Relaxed crystal structures

KClF (I4/mmm), relaxed in HSE06:
{"group": "I4/mmm", "cell": {"a": 3.808, "c": 18.929}, "sites": [["K", "4e", 0, 0, 0.1756], ["Cl", "4e", 0, 0, 0.4464], ["F", "4e", 0, 0, 0.3147]]}

KClF2 (P4/mmm), relaxed in HSE06:
{"group": "P4/mmm", "cell": {"a": 3.612, "c": 6.267}, "sites": [["K", "1a", 0, 0, 0], ["Cl", "1d", 0.5, 0.5, 0.5], ["F", "2h", 0.5, 0.5, 0.2038]]}

KCl2F (P-6m2), relaxed in HSE06:
{"group": "P-6m2", "cell": {"a": 4.423, "c": 7.028}, "sites": [["K", "1a", 0, 0, 0], ["F", "1c", "1/3", "2/3", 0], ["Cl", "2h", "1/3", "2/3", 0.3559]]}

KBrF2 (R-3m), relaxed in HSE06:
{"group": "R-3m", "cell": {"a": 4.338, "c": 18.181}, "sites": [["K", "3a", 0, 0, 0], ["Br", "3b", 0, 0, 0.5], ["F", "6c", 0, 0, 0.3921]]}

KClF2 (R-3m), relaxed in HSE06:
{"group": "R-3m", "cell": {"a": 4.347, "c": 17.304}, "sites": [["K", "3a", 0, 0, 0], ["Cl", "3b", 0, 0, 0.5], ["F", "6c", 0, 0, 0.3932]]}

KClF2 (R-3m), relaxed in HSE06:
{"group": "R-3m", "cell": {"a": 5.304, "c": 9.147}, "sites": [["K", "3a", 0, 0, 0], ["Cl", "3b", 0, 0, 0.5], ["F", "6c", 0, 0, 0.2993]]}

KF3 (R-3m), relaxed in HSE06:
{"group": "R-3m", "cell": {"a": 4.954, "c": 8.755}, "sites": [["K", "3a", 0, 0, 0], ["F", "3b", 0, 0, 0.5], ["F", "6c", 0, 0, 0.3074]]}

KCl2F (R3m), relaxed in HSE06:
{"group": "R3m", "cell": {"a": 4.428, "c": 20.734}, "sites": [["K", "3a", 0, 0, 0], ["F", "3a", 0, 0, 0.3522], ["Cl", "3a", 0, 0, 0.4566], ["Cl", "3a", 0, 0, 0.5561]]}

K2TiOF4 (P4mm), relaxed in HSE06:
{"group": "P4mm", "cell": {"a": 6.039, "c": 3.813}, "sites": [["K", "2c", 0.5, 0, 0.5], ["Ti", "1a", 0, 0, 0.0263], ["O", "1a", 0, 0, 0.4788], ["F", "4d", 0.2235, 0.2235, -0.0175]]}

K2TiOF4 (P4/mmm), relaxed in r2SCAN:
{"group": "P4/mmm", "cell": {"a": 5.954, "c": 3.749}, "sites": [["K", "2e", 0, 0.5, 0.5], ["Ti", "1a", 0, 0, 0], ["O", "1b", 0, 0, 0.5], ["F", "4j", 0.228, 0.228, 0]]}
